Crystal record: BaSiV2O8 (P-3m1)

This crystal was derived from BaTiV2O8 (P-3m1; itself a constructed crystal) by replacing Ti by Si.

Structure relaxed by r2SCAN in the program VASP. Also run on that structure: the hybrid HSE06 (VASP). Relaxed separately: PBEsol (VASP) and the machine-learned potential CHGNet 0.3.0.

Computing times, on virtual CPUs of a shared Intel Xeon server
Method | k-points | One run
r2SCAN (VASP) | 5×5×3 | 3.7 min on 1 CPU
PBEsol (VASP) | 5×5×3 | 1.8 min on 1 CPU
TASK (VASP) | 5×5×3 | 2.7 min on 1 CPU
HSE06 (VASP) | 3×3×2 | 4.4 min on 8 CPUs
HSE12 (VASP) | 3×3×2 | 6.7 min on 8 CPUs
CHGNet 0.3.0 | n/a | under 1 s on 1 CPU
One run is the wall time to compute the 12-atom cell from scratch, at fixed geometry with those k-points, plus any analysis of its bands, orbitals and charges, which differs between methods.

The crystal is trigonal (P-3m1). Its primitive cell in extended XYZ format, in Å:
12
Lattice="5.3046 0 0 -2.6523 4.5939 0 0 0 7.0423" pbc="T T T"
O 0 3.063 0.303
O 2.652 1.531 6.739
O -1.428 3.887 2.464
O 4.08 0.707 4.579
O 0 1.414 2.464
O 2.652 3.18 4.579
O 1.428 3.887 2.464
O 1.225 0.707 4.579
Si 0 0 3.521
V 0 3.063 1.963
V 2.652 1.531 5.079
Ba 0 0 0

At 0 K, PBEsol finds it unstable, with imaginary vibration at the zone centre (down to 39i cm⁻¹).

Band gap (eV): r2SCAN gives 3.29, HSE06 gives 4.47, PBEsol gives 2.96
Formation energy (eV/atom): r2SCAN gives −2.881, PBEsol gives −2.732
Volume per atom (Å³): r2SCAN gives 14.30, PBEsol gives 14.14, CHGNet 0.3.0 gives 15.21
Mean static permittivity: PBEsol gives 11.5
Bulk modulus (GPa): r2SCAN gives 88, PBEsol gives 87, CHGNet 0.3.0 gives 73
Long-wavelength refractive index: PBEsol gives 1.95
Shear modulus (GPa): r2SCAN gives 49, PBEsol gives 45, CHGNet 0.3.0 gives 28

In r2SCAN the gap is direct; the valence edge is mainly O p; the conduction edge is mainly V d. TASK in the program GPAW has no result, as it didn't converge within the allowed steps. mBJ in the program VASP has no result, as it failed a test of convergence.